Relaxed structures from a DFT study of P substituting for Al at the coincidence interface of Al3Sc(111) with Ti(0001)

They can include metastable forms and reference structures, such as a clean host or a free molecule. Learned potentials proposed many of the starting structures, and made any amorphous part.

A periodic cell (Al53PSc18Ti48), relaxed in r2SCAN with the first 24 atoms held:
120
Lattice="8.6688 5.0049 0 -8.6688 5.0049 0 -2.8896 1.6683 23.6332" pbc="T T T"
Ti -2.883 1.686 19.965
Ti -1.45 4.169 19.965
Ti -8.686 6.691 19.965
Ti -5.773 6.691 19.965
Ti -2.906 6.691 19.965
Ti 0.006 6.691 19.965
Ti 2.873 6.691 19.965
Ti -4.34 9.174 19.965
Ti 1.44 9.174 19.965
Ti -4.34 4.182 20.167
Ti 1.44 4.182 20.167
Ti -1.45 9.187 20.167
Al -2.848 3.321 22.355
Al -0.052 3.321 22.355
Al -10.119 5.904 22.355
Al -4.34 5.904 22.355
Al 1.44 5.904 22.355
Al -5.738 8.326 22.355
Al -2.941 8.326 22.355
Al 0.041 8.326 22.355
Al 2.838 8.326 22.355
Sc -7.229 5.851 22.47
Sc -1.45 5.851 22.47
Sc 4.329 5.851 22.47
Al 1.443 2.489 1.12
Al -8.655 5.023 1.121
Al -5.797 5.025 1.122
Al -2.876 5.024 1.123
Al -0.021 5.026 1.121
Al 2.906 5.025 1.121
Al 5.761 5.023 1.123
Al -1.447 7.496 1.122
Al 4.334 7.496 1.119
Sc -1.446 2.511 1.151
Sc -4.337 7.517 1.156
Sc 1.444 7.516 1.152
Al -1.446 0.841 3.512
Al -5.777 3.347 3.513
Al -2.887 3.346 3.516
Al -0.003 3.343 3.516
Al 2.897 3.342 3.521
Sc -7.222 5.844 3.489
Sc 4.339 5.848 3.489
Al -4.334 5.857 3.524
Sc -1.448 5.85 3.493
Al 1.446 5.853 3.516
Al -2.896 8.347 3.524
Al 0.001 8.349 3.516
Al -2.885 1.673 5.878
Al 0.003 1.672 5.87
Al -7.217 4.179 5.878
Sc -4.33 4.177 5.896
Al -1.448 4.183 5.873
Sc 1.44 4.185 5.882
Al 4.34 4.164 5.882
Al -5.761 6.688 5.882
Al -2.901 6.691 5.904
Al -0.003 6.686 5.873
Al 2.896 6.684 5.869
Sc -1.438 9.184 5.896
Sc -1.427 2.511 8.237
Al 1.417 2.51 8.175
Al 2.883 5.043 8.172
Sc 1.456 7.506 8.237
Al -4.324 2.529 8.283
Al -5.752 5.003 8.27
Al -2.905 5 8.264
Al 0.004 5.012 8.257
Al 5.805 4.999 8.27
Al -1.44 7.541 8.266
Al -0.005 10.006 8.282
Sc -4.383 7.547 8.392
Sc 4.272 5.7 10.537
Sc -7.127 5.976 10.537
Sc -1.448 5.85 10.551
Al -1.409 0.815 10.667
Al -5.737 3.328 10.669
Al -2.949 3.299 10.671
Al 0.016 3.413 10.673
Al -4.287 5.65 10.651
Al 1.394 5.8 10.672
Al -2.693 8.408 10.653
Al 0.011 8.424 10.671
P 2.606 3.507 10.924
Ti -4.389 7.547 12.617
Ti -1.431 2.527 12.867
Ti 1.436 7.492 12.869
Ti -8.671 5.025 13.04
Ti -5.761 4.988 13.043
Ti -2.914 4.989 13.05
Ti -1.436 7.549 13.05
Ti 4.323 7.512 13.04
Ti -2.859 10.012 13.042
Ti -0.017 5.022 13.077
Ti 2.842 5.02 13.065
Ti -7.257 7.553 13.064
Ti -5.749 6.711 15.224
Ti -2.951 6.717 15.203
Ti -4.341 9.142 15.225
Ti -2.885 1.694 15.267
Ti -1.461 4.162 15.287
Ti -8.703 6.697 15.281
Ti 0.005 6.703 15.288
Ti 2.86 6.704 15.28
Ti 1.433 9.168 15.266
Ti -4.346 4.174 15.389
Ti 1.423 4.192 15.398
Ti -1.445 9.199 15.39
Ti -1.455 2.511 17.636
Ti -4.342 7.518 17.605
Ti 1.438 7.522 17.637
Ti -5.763 5.006 17.744
Ti -2.922 5.011 17.744
Ti 2.864 5 17.746
Ti -7.227 7.545 17.748
Ti -1.461 7.546 17.744
Ti -2.876 10.006 17.744
Ti -4.339 2.551 17.751
Ti 0.026 4.997 17.757
Ti -0.036 10 17.751

A periodic cell (Al53PSc18Ti48), relaxed in r2SCAN with the first 24 atoms held:
120
Lattice="8.6688 5.0049 0 -8.6688 5.0049 0 -2.8896 1.6683 23.6332" pbc="T T T"
Ti -2.883 1.686 19.965
Ti -1.45 4.169 19.965
Ti -8.686 6.691 19.965
Ti -5.773 6.691 19.965
Ti -2.906 6.691 19.965
Ti 0.006 6.691 19.965
Ti 2.873 6.691 19.965
Ti -4.34 9.174 19.965
Ti 1.44 9.174 19.965
Ti -4.34 4.182 20.167
Ti 1.44 4.182 20.167
Ti -1.45 9.187 20.167
Al -2.848 3.321 22.355
Al -0.052 3.321 22.355
Al -10.119 5.904 22.355
Al -4.34 5.904 22.355
Al 1.44 5.904 22.355
Al -5.738 8.326 22.355
Al -2.941 8.326 22.355
Al 0.041 8.326 22.355
Al 2.838 8.326 22.355
Sc -7.229 5.851 22.47
Sc -1.45 5.851 22.47
Sc 4.329 5.851 22.47
Al 1.435 2.499 1.126
Al -8.66 5.033 1.12
Al -5.806 5.031 1.121
Al -2.884 5.029 1.119
Al -0.024 5.028 1.123
Al 2.894 5.028 1.127
Al 5.751 5.03 1.122
Al -1.455 7.501 1.117
Al 4.323 7.498 1.12
Sc -1.454 2.518 1.151
Sc -4.346 7.523 1.152
Sc 1.435 7.521 1.151
Al -1.455 0.864 3.518
Al -2.903 3.351 3.508
Al -0.009 3.359 3.526
Al 2.865 3.362 3.537
Sc -7.238 5.856 3.494
Al -4.355 5.865 3.516
Sc -1.466 5.861 3.483
Al 1.429 5.852 3.526
Sc 4.322 5.858 3.494
Al -2.912 8.362 3.516
Al -0.011 8.361 3.508
Al 2.868 8.351 3.519
Al -1.491 4.196 5.83
Al -0.034 6.717 5.83
Al -2.895 1.693 5.883
Al -0.008 1.694 5.878
Al -7.239 4.181 5.885
Sc -4.355 4.183 5.884
Al 4.317 4.19 5.873
Al -5.797 6.694 5.872
Al -2.913 6.697 5.865
Al 2.871 6.685 5.878
Sc -1.457 9.204 5.883
Sc 1.382 4.218 6.003
Sc -1.378 2.625 8.233
Al -2.989 5.013 8.229
P 0.025 4.997 8.211
Sc 1.378 7.401 8.233
Sc -4.337 7.518 8.229
Al -1.493 7.603 8.229
Al -4.335 2.526 8.258
Al 1.484 2.489 8.291
Al -5.785 4.973 8.262
Al 2.932 4.991 8.29
Al 5.811 5.038 8.261
Al -0.013 10.012 8.258
Sc -1.34 5.785 10.382
Al -5.718 3.366 10.646
Al -2.904 3.373 10.645
Sc -7.208 5.831 10.553
Sc 4.355 5.839 10.554
Al 7.235 5.781 10.643
Al -0.035 8.344 10.645
Al 0.104 3.335 10.711
Al 2.873 3.354 10.68
Al -4.296 5.786 10.66
Al 1.505 5.758 10.711
Al -2.818 8.344 10.662
Ti -1.434 2.478 12.858
Ti -4.319 7.505 12.863
Ti 1.476 7.517 12.858
Ti -4.31 2.523 13.034
Ti -2.869 5 13.022
Ti 0.034 4.991 13.004
Ti -1.425 7.502 13.023
Ti 0.002 9.988 13.033
Ti -5.736 5.001 13.053
Ti 2.905 4.991 13.084
Ti -7.199 7.512 13.083
Ti -2.859 9.984 13.054
Ti -2.861 1.68 15.266
Ti -1.422 4.141 15.251
Ti -8.691 6.672 15.271
Ti -5.736 6.687 15.283
Ti -2.895 6.684 15.258
Ti 0.042 6.678 15.252
Ti 2.887 6.705 15.272
Ti -4.317 9.14 15.282
Ti 1.456 9.154 15.264
Ti -4.309 4.172 15.369
Ti 1.447 4.178 15.382
Ti -1.426 9.166 15.369
Ti -1.443 2.509 17.632
Ti -4.329 7.509 17.641
Ti 1.444 7.51 17.633
Ti -4.332 2.537 17.745
Ti -5.75 4.991 17.745
Ti -2.911 4.995 17.741
Ti 0.024 4.996 17.741
Ti 2.867 4.996 17.747
Ti -7.224 7.543 17.748
Ti -1.443 7.541 17.742
Ti -2.858 10 17.745
Ti -0.021 10 17.744

A periodic cell (Al53PSc18Ti48), relaxed in r2SCAN with the first 24 atoms held:
120
Lattice="8.6688 5.0049 0 -8.6688 5.0049 0 -2.8896 1.6683 23.6332" pbc="T T T"
Ti -2.883 1.686 19.965
Ti -1.45 4.169 19.965
Ti -8.686 6.691 19.965
Ti -5.773 6.691 19.965
Ti -2.906 6.691 19.965
Ti 0.006 6.691 19.965
Ti 2.873 6.691 19.965
Ti -4.34 9.174 19.965
Ti 1.44 9.174 19.965
Ti -4.34 4.182 20.167
Ti 1.44 4.182 20.167
Ti -1.45 9.187 20.167
Al -2.848 3.321 22.355
Al -0.052 3.321 22.355
Al -10.119 5.904 22.355
Al -4.34 5.904 22.355
Al 1.44 5.904 22.355
Al -5.738 8.326 22.355
Al -2.941 8.326 22.355
Al 0.041 8.326 22.355
Al 2.838 8.326 22.355
Sc -7.229 5.851 22.47
Sc -1.45 5.851 22.47
Sc 4.329 5.851 22.47
Al 1.431 2.498 1.124
Al -8.666 5.034 1.125
Al -5.809 5.034 1.124
Al -2.888 5.033 1.126
Al -0.031 5.034 1.123
Al 2.893 5.034 1.125
Al 5.75 5.034 1.125
Al -1.459 7.505 1.122
Al 4.321 7.505 1.125
Sc -1.459 2.521 1.152
Sc -4.348 7.526 1.154
Sc 1.431 7.526 1.151
Al -1.467 0.866 3.523
Al -5.801 3.362 3.52
Al -2.909 3.36 3.519
Al -0.025 3.361 3.522
Al 2.872 3.36 3.524
Sc -7.246 5.867 3.498
Al -4.356 5.868 3.523
Sc -1.467 5.865 3.493
Al 1.423 5.869 3.52
Sc 4.311 5.865 3.499
Al -2.912 8.367 3.524
Al -0.02 8.369 3.516
Al -2.914 1.703 5.882
Al -0.025 1.706 5.888
Al -7.253 4.201 5.871
Sc -4.362 4.199 5.905
Al -1.475 4.195 5.872
Sc 1.421 4.203 5.895
Al 4.306 4.2 5.888
Al -5.805 6.707 5.889
Al -2.92 6.708 5.878
Al -0.03 6.709 5.871
Al 2.861 6.702 5.883
Sc -1.473 9.217 5.905
Al -0.038 5.043 8.219
Sc -4.357 7.534 8.242
Sc 1.406 7.566 8.216
Sc -1.479 2.537 8.251
Al -4.371 2.553 8.271
Al 1.435 2.589 8.336
Al -8.718 5.042 8.267
Al -5.794 5.038 8.27
Al -2.939 5.025 8.284
Al 2.839 5.008 8.325
Al 5.754 5.031 8.291
Al -1.481 7.573 8.273
Al 1.385 5.814 10.503
Al 0.065 3.373 10.645
Sc -1.436 5.846 10.554
Sc -7.284 5.856 10.581
Sc 4.256 5.91 10.612
Al -5.755 3.42 10.651
Al -2.962 3.393 10.685
Al 7.159 5.796 10.684
Al -4.347 5.885 10.715
Al -2.902 8.357 10.706
Al -0.081 8.386 10.661
Ti 2.861 3.426 10.858
Ti 1.479 7.434 12.803
Ti -1.43 2.497 12.869
Ti -5.762 5.031 13.036
Ti 0.219 4.98 12.979
Ti -4.335 7.522 13.006
Ti -4.314 2.51 13.076
P 2.962 4.921 13.084
Ti -2.848 5.01 13.078
Ti -7.134 7.542 13.133
Ti -1.413 7.476 13.067
Ti -3.003 10.024 13.062
Ti -0.039 9.965 13.056
Ti -1.343 4.152 15.231
Ti 2.879 6.575 15.172
Ti 1.478 9.086 15.226
Ti -2.796 1.709 15.281
Ti 1.53 4.207 15.348
Ti -8.652 6.674 15.286
Ti -2.889 6.675 15.33
Ti -0.018 6.693 15.295
Ti -4.377 9.177 15.289
Ti -4.325 4.141 15.366
Ti -5.749 6.586 15.373
Ti -1.476 9.171 15.356
Ti -1.437 2.51 17.641
Ti 1.462 7.498 17.608
Ti -4.344 2.522 17.744
Ti -2.91 4.979 17.732
Ti 0.025 4.996 17.728
Ti 2.863 4.996 17.736
Ti -4.329 7.516 17.659
Ti -2.851 9.998 17.748
Ti -0.01 9.995 17.721
Ti -5.751 4.979 17.751
Ti -1.439 7.548 17.756
Ti -7.224 7.555 17.753

A periodic cell (Al54Sc18Ti48), relaxed in r2SCAN with the first 24 atoms held:
120
Lattice="8.6688 5.0049 0 -8.6688 5.0049 0 -2.8896 1.6683 23.6332" pbc="T T T"
Ti -2.883 1.686 19.965
Ti -1.45 4.169 19.965
Ti -8.686 6.691 19.965
Ti -5.773 6.691 19.965
Ti -2.906 6.691 19.965
Ti 0.006 6.691 19.965
Ti 2.873 6.691 19.965
Ti -4.34 9.174 19.965
Ti 1.44 9.174 19.965
Ti -4.34 4.182 20.167
Ti 1.44 4.182 20.167
Ti -1.45 9.187 20.167
Al -2.848 3.321 22.355
Al -0.052 3.321 22.355
Al -10.119 5.904 22.355
Al -4.34 5.904 22.355
Al 1.44 5.904 22.355
Al -5.738 8.326 22.355
Al -2.941 8.326 22.355
Al 0.041 8.326 22.355
Al 2.838 8.326 22.355
Sc -7.229 5.851 22.47
Sc -1.45 5.851 22.47
Sc 4.329 5.851 22.47
Sc -1.454 2.516 1.148
Al 1.435 2.493 1.121
Al -8.662 5.029 1.121
Al -5.805 5.029 1.121
Al -2.883 5.028 1.122
Al -0.027 5.029 1.12
Al 2.897 5.029 1.122
Al 5.753 5.029 1.121
Sc -4.344 7.521 1.149
Al -1.454 7.5 1.119
Sc 1.435 7.521 1.147
Al 4.325 7.5 1.122
Al -1.459 0.855 3.515
Al -2.9 3.35 3.514
Al -5.794 3.352 3.515
Al -0.017 3.352 3.515
Al 2.88 3.35 3.515
Sc -7.239 5.856 3.491
Al -4.348 5.858 3.514
Sc -1.458 5.855 3.485
Al 1.431 5.859 3.514
Sc 4.319 5.855 3.491
Al -2.904 8.356 3.515
Al -0.009 8.356 3.513
Al -2.901 1.689 5.868
Al -0.014 1.689 5.876
Al -7.241 4.183 5.868
Sc -4.351 4.187 5.895
Al -1.461 4.184 5.866
Sc 1.43 4.189 5.888
Al 4.317 4.188 5.873
Al -5.797 6.692 5.874
Al -2.906 6.691 5.86
Al -0.013 6.694 5.867
Al 2.872 6.689 5.877
Sc -1.46 9.197 5.894
Al -4.354 2.535 8.25
Sc -1.468 2.517 8.236
Al -0.002 5.012 8.233
Sc -4.334 7.512 8.211
Sc 1.429 7.535 8.234
Al 1.443 2.558 8.309
Al -5.774 5.015 8.264
Al -2.915 5.008 8.268
Al 2.851 4.985 8.316
Al 5.778 5.007 8.265
Al -1.454 7.547 8.266
Al -0.031 10.024 8.251
Sc -1.409 5.83 10.542
Al 0.084 3.346 10.643
Sc -7.272 5.818 10.563
Al 1.462 5.757 10.616
Sc 4.327 5.9 10.555
Ti 2.903 3.318 10.74
Al -5.735 3.393 10.658
Al -2.945 3.394 10.667
Al 7.193 5.783 10.659
Al -4.319 5.852 10.694
Al -2.889 8.342 10.688
Al -0.076 8.368 10.655
Ti 1.436 7.512 12.84
Ti -1.453 2.493 12.851
Ti -5.764 5.042 13.028
Ti 0.06 4.992 13.014
Al 2.893 5.007 12.968
Ti -4.348 7.516 12.972
Ti -2.94 10.027 13.046
Ti -0.038 9.986 13.047
Ti -4.311 2.533 13.072
Ti -2.863 5.007 13.066
Ti -7.187 7.501 13.092
Ti -1.433 7.494 13.056
Ti 2.864 6.649 15.233
Ti 1.464 9.141 15.247
Ti -2.825 1.702 15.29
Ti -1.403 4.144 15.257
Ti -8.684 6.687 15.284
Ti -2.887 6.684 15.31
Ti -0.011 6.707 15.291
Ti -4.352 9.194 15.305
Ti -4.334 4.179 15.37
Ti 1.493 4.196 15.351
Ti -5.763 6.633 15.357
Ti -1.462 9.175 15.362
Ti -1.444 2.512 17.647
Ti 1.452 7.51 17.628
Ti -4.341 2.53 17.746
Ti -2.914 4.991 17.739
Ti 0.027 4.999 17.739
Ti 2.864 5.002 17.721
Ti -4.33 7.522 17.652
Ti -0.017 10.002 17.729
Ti -5.755 4.988 17.751
Ti -1.443 7.548 17.754
Ti -7.226 7.555 17.754
Ti -2.858 10.003 17.751

A slab (Al53PSc18Ti48, net moment 11.1 μB), relaxed in r2SCAN with the first 24 atoms held:
120
Lattice="8.6688 5.0049 0 -8.6688 5.0049 0 0 0 34.34" pbc="T T F"
Ti -2.883 1.686 13.433
Ti -0.016 1.686 13.433
Ti 2.897 1.686 13.433
Ti -1.449 4.169 13.433
Ti 4.33 4.169 13.433
Ti -2.906 6.691 13.433
Ti 0.007 6.691 13.433
Ti 2.873 6.691 13.433
Ti 1.44 9.174 13.433
Ti -4.339 4.182 13.634
Ti 1.44 4.182 13.634
Ti 7.22 4.182 13.634
Al -1.449 0.899 15.823
Al -2.848 3.321 15.823
Al -0.051 3.321 15.823
Al 2.932 3.321 15.823
Al 5.728 3.321 15.823
Al -4.339 5.904 15.823
Al 1.44 5.904 15.823
Al 0.042 8.326 15.823
Al 2.839 8.326 15.823
Sc 1.44 0.845 15.938
Sc -1.449 5.85 15.938
Sc 4.33 5.85 15.938
P 2.186 3.749 4.874
Ti 0.187 4.904 6.226
Ti 4.15 2.615 6.277
Ti -1.478 2.451 6.55
Ti -4.295 2.565 6.511
Ti -2.891 5.059 6.509
Ti -1.487 7.492 6.508
Ti 1.479 7.573 6.549
Ti -0.028 9.955 6.512
Ti -5.748 5.012 6.591
Ti 5.794 4.985 6.592
Ti 1.344 2.418 6.664
Ti 2.918 5.144 6.664
Ti -1.375 4.211 8.624
Ti 0.006 6.604 8.623
Ti -2.949 6.715 8.663
Ti -0.062 1.604 8.807
Ti 4.346 4.124 8.756
Ti -7.235 4.234 8.759
Ti -4.278 4.159 8.789
Ti 1.404 4.202 8.808
Ti -5.726 6.697 8.755
Ti 5.726 6.663 8.759
Ti 2.922 6.77 8.806
Ti -1.399 9.144 8.789
Ti -1.457 2.537 11.13
Ti -4.325 7.509 11.12
Ti 1.415 7.511 11.129
Ti 1.452 2.535 11.217
Ti -4.341 2.55 11.233
Ti -5.747 4.989 11.222
Ti -2.917 4.998 11.214
Ti 0.022 5 11.176
Ti 2.872 4.994 11.218
Ti 5.816 4.996 11.222
Ti 8.631 4.997 11.233
Ti -1.446 7.546 11.214
Al -2.877 1.692 18.22
Al -0.02 1.691 18.223
Al 2.901 1.691 18.222
Sc -4.338 4.183 18.248
Al -1.449 4.162 18.221
Al 4.329 4.162 18.221
Sc 7.22 4.183 18.247
Al -2.911 6.695 18.224
Al 0.012 6.696 18.221
Al 2.869 6.696 18.224
Al 1.44 9.166 18.219
Sc 1.439 4.183 18.255
Al -0.008 0.016 20.613
Al -4.341 2.522 20.614
Sc -1.449 2.519 20.588
Al 1.437 2.526 20.622
Sc 4.324 2.52 20.591
Al -5.787 5.02 20.611
Al -2.899 5.018 20.619
Al -0.004 5.02 20.625
Al 2.877 5.02 20.624
Al 5.773 5.023 20.611
Al -1.45 7.528 20.618
Sc 1.439 7.521 20.589
Sc 1.435 0.85 22.977
Al -1.451 0.856 22.97
Al -5.79 3.352 22.969
Al -2.884 3.352 22.983
Al -0.002 3.363 22.988
Al 2.878 3.359 22.998
Al 5.772 3.365 22.964
Al 1.435 5.849 22.989
Al -4.349 5.853 22.963
Sc -1.46 5.864 22.984
Sc 4.33 5.863 22.978
Al 0.003 8.353 22.984
Sc -4.354 4.185 25.293
Sc 7.216 4.204 25.295
Al -2.904 6.696 25.343
Al 0.002 1.694 25.37
Al 2.864 1.662 25.356
Al -7.233 4.226 25.394
Al -1.467 4.226 25.378
Sc 1.425 4.198 25.404
Al 4.34 4.223 25.357
Al -0.044 6.687 25.383
Al 2.881 6.683 25.369
Al 5.745 6.679 25.393
Sc 4.343 2.517 27.647
Al 1.496 2.344 27.731
Sc -1.406 2.558 27.684
Al 3.068 5.067 27.734
Sc 1.432 7.475 27.684
Al -5.789 4.992 27.833
Al -2.936 5.046 27.771
Al 5.8 5.045 27.828
Al -1.488 7.554 27.775
Al -4.306 2.52 27.854
Al -8.652 4.998 27.853

A slab (Al53PSc18Ti48, net moment 13.1 μB), relaxed in r2SCAN with the first 24 atoms held:
120
Lattice="8.6688 5.0049 0 -8.6688 5.0049 0 0 0 34.34" pbc="T T F"
Ti -2.883 1.686 13.433
Ti -0.016 1.686 13.433
Ti 2.897 1.686 13.433
Ti -1.449 4.169 13.433
Ti 4.33 4.169 13.433
Ti -2.906 6.691 13.433
Ti 0.007 6.691 13.433
Ti 2.873 6.691 13.433
Ti 1.44 9.174 13.433
Ti -4.339 4.182 13.634
Ti 1.44 4.182 13.634
Ti 7.22 4.182 13.634
Al -1.449 0.899 15.823
Al -2.848 3.321 15.823
Al -0.051 3.321 15.823
Al 2.932 3.321 15.823
Al 5.728 3.321 15.823
Al -4.339 5.904 15.823
Al 1.44 5.904 15.823
Al 0.042 8.326 15.823
Al 2.839 8.326 15.823
Sc 1.44 0.845 15.938
Sc -1.449 5.85 15.938
Sc 4.33 5.85 15.938
Ti -0.008 0.007 6.524
Ti -4.338 2.518 6.524
Ti -1.449 2.512 6.498
Ti 1.441 2.518 6.524
Ti 4.331 2.512 6.497
Ti -5.779 5.012 6.525
Ti -2.898 5.012 6.525
Ti 0 5.012 6.525
Ti 2.882 5.012 6.525
Ti 5.779 5.012 6.525
Ti -1.449 7.523 6.524
Ti 1.441 7.517 6.498
Ti -2.892 1.68 8.726
Ti -0.005 1.68 8.725
Ti 2.887 1.68 8.726
Ti -7.228 4.179 8.726
Ti -1.449 4.178 8.726
Ti 4.33 4.178 8.727
Ti -2.895 6.685 8.725
Ti -0.003 6.685 8.726
Ti 2.884 6.685 8.725
Ti -4.339 4.182 8.77
Ti 1.44 4.182 8.771
Ti 7.22 4.182 8.771
Ti -1.448 2.512 11.129
Ti 4.331 2.512 11.129
Ti 1.441 7.517 11.129
Ti -4.338 2.548 11.215
Ti 1.441 2.548 11.215
Ti -5.752 4.996 11.216
Ti -2.924 4.996 11.215
Ti 0.027 4.997 11.216
Ti 2.855 4.996 11.216
Ti 5.806 4.996 11.216
Ti 8.634 4.996 11.215
Ti -1.448 7.553 11.215
Al -2.878 1.692 18.221
Al -0.021 1.691 18.224
Al 2.902 1.692 18.222
Sc -4.34 4.183 18.25
Al -1.45 4.162 18.221
Al 4.329 4.161 18.222
Sc 7.219 4.183 18.25
Al -2.91 6.695 18.224
Al 0.012 6.696 18.222
Al 2.869 6.695 18.224
Al 1.439 9.167 18.22
Sc 1.439 4.183 18.253
Al -0.01 0.016 20.616
Al -4.342 2.521 20.615
Sc -1.449 2.518 20.586
Al 1.438 2.525 20.625
Sc 4.325 2.519 20.596
Al -5.786 5.019 20.616
Al -2.901 5.018 20.615
Al -0.002 5.018 20.619
Al 2.877 5.017 20.626
Al 5.773 5.022 20.616
Al -1.451 7.529 20.615
Sc 1.439 7.521 20.586
Sc 1.439 0.85 22.982
Al -1.449 0.86 22.98
Al -5.791 3.348 22.98
Al -2.9 3.351 22.967
Al 0.004 3.36 22.988
Al 2.868 3.363 23.009
Al 5.77 3.361 22.978
Al 1.438 5.844 22.99
Al -4.349 5.857 22.979
Sc -1.458 5.861 22.975
Sc 4.33 5.858 22.981
Al -0.007 8.365 22.967
Sc -4.343 4.189 25.312
Al -1.486 4.229 25.307
Sc 7.22 4.193 25.312
Al -0.058 6.704 25.313
Al 0.02 1.672 25.374
Al 2.851 1.664 25.383
Al -7.231 4.213 25.394
Sc 1.402 4.212 25.435
Al 4.336 4.231 25.381
Al -2.902 6.697 25.35
Al 2.911 6.679 25.374
Al 5.757 6.683 25.393
Sc -1.364 2.646 27.647
P -0.179 5.122 27.588
Sc 1.38 7.397 27.65
Sc 4.324 2.529 27.667
Al 1.512 2.39 27.834
Al -5.832 4.973 27.838
Al 3.042 5.033 27.838
Al -2.888 5.092 27.783
Al 5.798 5.092 27.836
Al -1.503 7.495 27.79
Al -4.313 2.529 27.863
Al -8.661 5.003 27.868

A slab (Al53PSc18Ti48, net moment 13 μB), relaxed in r2SCAN with the first 24 atoms held:
120
Lattice="8.6688 5.0049 0 -8.6688 5.0049 0 0 0 34.34" pbc="T T F"
Ti -2.883 1.686 13.433
Ti -0.016 1.686 13.433
Ti 2.897 1.686 13.433
Ti -1.449 4.169 13.433
Ti 4.33 4.169 13.433
Ti -2.906 6.691 13.433
Ti 0.007 6.691 13.433
Ti 2.873 6.691 13.433
Ti 1.44 9.174 13.433
Ti -4.339 4.182 13.634
Ti 1.44 4.182 13.634
Ti 7.22 4.182 13.634
Al -1.449 0.899 15.823
Al -2.848 3.321 15.823
Al -0.051 3.321 15.823
Al 2.932 3.321 15.823
Al 5.728 3.321 15.823
Al -4.339 5.904 15.823
Al 1.44 5.904 15.823
Al 0.042 8.326 15.823
Al 2.839 8.326 15.823
Sc 1.44 0.845 15.938
Sc -1.449 5.85 15.938
Sc 4.33 5.85 15.938
Ti -0.008 0.007 6.525
Ti -4.339 2.518 6.525
Ti -1.449 2.512 6.497
Ti 1.44 2.518 6.524
Ti 4.33 2.512 6.498
Ti -5.779 5.013 6.525
Ti -2.898 5.012 6.525
Ti 0 5.013 6.526
Ti 2.881 5.012 6.525
Ti 5.779 5.012 6.526
Ti -1.449 7.523 6.524
Ti 1.441 7.517 6.497
Ti -2.892 1.681 8.726
Ti -0.006 1.68 8.726
Ti 2.887 1.68 8.726
Ti -7.228 4.178 8.726
Ti -1.449 4.178 8.726
Ti 4.33 4.179 8.727
Ti -2.895 6.685 8.725
Ti -0.002 6.686 8.726
Ti 2.884 6.685 8.726
Ti -4.339 4.182 8.771
Ti 1.44 4.182 8.771
Ti 7.219 4.182 8.771
Ti -1.449 2.512 11.13
Ti 4.331 2.512 11.13
Ti 1.441 7.517 11.13
Ti -4.338 2.548 11.216
Ti 1.441 2.548 11.216
Ti -5.752 4.996 11.216
Ti -2.924 4.996 11.216
Ti 0.027 4.996 11.216
Ti 2.855 4.996 11.216
Ti 5.806 4.996 11.216
Ti 8.634 4.996 11.216
Ti -1.448 7.553 11.216
Al -2.875 1.694 18.218
Al -0.021 1.692 18.223
Al 2.902 1.69 18.218
Sc -4.338 4.182 18.249
Al -1.45 4.165 18.225
Al 4.33 4.162 18.218
Sc 7.22 4.182 18.248
Al -2.909 6.694 18.224
Al 0.009 6.694 18.226
Al 2.867 6.695 18.224
Al 1.438 9.163 18.218
Sc 1.438 4.184 18.251
Al -4.336 2.53 20.621
Sc -1.449 2.516 20.591
Al 1.434 2.526 20.615
Sc 4.325 2.519 20.582
Al -5.784 5.015 20.609
Al -2.89 5.021 20.623
Al -0.017 5.025 20.64
Al 2.873 5.019 20.617
Al 5.778 5.02 20.609
Al 8.653 5.009 20.62
Al -1.449 7.516 20.623
Sc 1.44 7.521 20.591
Al 5.759 3.377 22.926
Al -4.37 5.854 22.927
Al -1.449 0.84 22.993
Sc 1.433 0.841 22.965
Al -5.776 3.356 22.989
Al -2.887 3.356 22.986
Al -0.008 3.351 22.981
Al 2.879 3.355 22.966
Al 1.439 5.859 22.984
Sc 4.334 5.865 22.966
Al -0.004 8.348 22.987
Sc -1.49 5.878 23.081
Al 2.782 1.662 25.323
Sc 1.461 4.174 25.319
Sc -4.247 4.312 25.325
Al 4.298 4.288 25.321
P -2.795 6.633 25.316
Sc -1.517 9.05 25.324
Al 0.003 1.618 25.377
Al -2.894 1.673 25.383
Al -7.221 4.194 25.381
Al -1.387 4.164 25.419
Al 0.049 6.646 25.424
Al 2.944 6.716 25.379
Sc -4.202 7.449 27.411
Sc -1.402 2.484 27.684
Sc 1.498 7.508 27.686
Al 1.508 2.446 27.808
Al -4.287 2.489 27.843
Al -8.617 4.997 27.846
Al -5.754 5.03 27.792
Al 2.984 5.006 27.816
Al 5.785 4.994 27.79
Al -2.782 4.97 27.941
Al 0.053 4.992 27.89
Al -1.346 7.459 27.937
